Relaxed crystal structures

Eu3Pt2 (R-3), relaxed in r2SCAN:
{"group": "R-3", "cell": {"a": 8.965, "c": 17.395}, "sites": [["Eu", "3a", 0, 0, 0], ["Eu", "6c", 0, 0, 0.1986], ["Eu", "18f", 0.0078, 0.2607, 0.5934], ["Pt", "18f", 0.02, 0.614, 0.5689]]}

Ba3Ag2 (R-3), relaxed in r2SCAN:
{"group": "R-3", "cell": {"a": 10.533, "c": 19.391}, "sites": [["Ba", "3a", 0, 0, 0], ["Ba", "6c", 0, 0, 0.2063], ["Ba", "18f", 0.0218, 0.2633, 0.5936], ["Ag", "18f", 0.0272, 0.5971, 0.5614]]}

Sr2LaPt2 (R-3), relaxed in r2SCAN:
{"group": "R-3", "cell": {"a": 9.119, "c": 18.342}, "sites": [["La", "3a", 0, 0, 0], ["La", "6c", 0, 0, 0.1942], ["Sr", "18f", 0.0081, 0.2591, 0.5946], ["Pt", "18f", 0.0285, 0.6064, 0.567]]}

Li2Ba3 (R-3), relaxed in r2SCAN:
{"group": "R-3", "cell": {"a": 11.214, "c": 20.852}, "sites": [["Ba", "3a", 0, 0, 0], ["Ba", "6c", 0, 0, 0.2107], ["Ba", "18f", 0.009, 0.2444, 0.5944], ["Li", "18f", 0.0263, 0.601, 0.5612]]}

Ca3Ni2 (R-3), relaxed in r2SCAN:
{"group": "R-3", "cell": {"a": 8.918, "c": 16.077}, "sites": [["Ca", "3a", 0, 0, 0], ["Ca", "6c", 0, 0, 0.209], ["Ca", "18f", 0.0248, 0.2673, 0.594], ["Ni", "18f", 0.0219, 0.5887, 0.5572]]}

Ba3Mg2 (R-3), relaxed in r2SCAN:
{"group": "R-3", "cell": {"a": 11.187, "c": 20.796}, "sites": [["Ba", "3a", 0, 0, 0], ["Ba", "6c", 0, 0, 0.2117], ["Ba", "18f", 0.0022, 0.2422, 0.5944], ["Mg", "18f", 0.0259, 0.6047, 0.5605]]}

Ca3Ag2 (R-3), relaxed in BEEF-vdW:
{"group": "R-3", "cell": {"a": 9.463, "c": 17.871}, "sites": [["Ca", "3a", 0, 0, 0], ["Ca", "6c", 0, 0, 0.2062], ["Ca", "18f", 0.0076, 0.2488, 0.5935], ["Ag", "18f", 0.0239, 0.611, 0.5666]]}

Ca3Cu2 (R-3), relaxed in r2SCAN:
{"group": "R-3", "cell": {"a": 9.165, "c": 16.678}, "sites": [["Ca", "3a", 0, 0, 0], ["Ca", "6c", 0, 0, 0.2093], ["Ca", "18f", 0.0237, 0.2616, 0.5945], ["Cu", "18f", 0.0253, 0.5925, 0.5578]]}

Eu3Ag2 (R-3), relaxed in r2SCAN:
{"group": "R-3", "cell": {"a": 9.514, "c": 17.949}, "sites": [["Eu", "3a", 0, 0, 0], ["Eu", "6c", 0, 0, 0.2074], ["Eu", "18f", 0.0091, 0.2471, 0.5944], ["Ag", "18f", 0.0255, 0.6057, 0.5642]]}

CaEu2Ag2 (R-3), relaxed in BEEF-vdW:
{"group": "R-3", "cell": {"a": 9.592, "c": 18.337}, "sites": [["Ca", "3a", 0, 0, 0], ["Ca", "6c", 0, 0, 0.2032], ["Eu", "18f", 0.0076, 0.2473, 0.594], ["Ag", "18f", 0.0243, 0.6052, 0.5665]]}

CaEu2Ag2 (R-3), relaxed in r2SCAN:
{"group": "R-3", "cell": {"a": 9.45, "c": 17.86}, "sites": [["Ca", "3a", 0, 0, 0], ["Ca", "6c", 0, 0, 0.2044], ["Eu", "18f", 0.0104, 0.2495, 0.5942], ["Ag", "18f", 0.0235, 0.603, 0.5646]]}

CaEu2Ag2 (P4/mbm), relaxed in r2SCAN:
{"group": "P4/mbm", "cell": {"a": 8.357, "c": 4.356}, "sites": [["Ca", "2a", 0, 0, 0], ["Eu", "4h", 0.1673, 0.6673, 0.5], ["Ag", "4g", 0.3758, 0.8758, 0]]}

CaEu2Ag2 (Cmmm), relaxed in r2SCAN:
{"group": "Cmmm", "cell": {"a": 4.674, "b": 16.334, "c": 4.192}, "sites": [["Ca", "2a", 0, 0, 0], ["Eu", "4j", 0, 0.3518, 0.5], ["Ag", "4i", 0, 0.1977, 0]]}
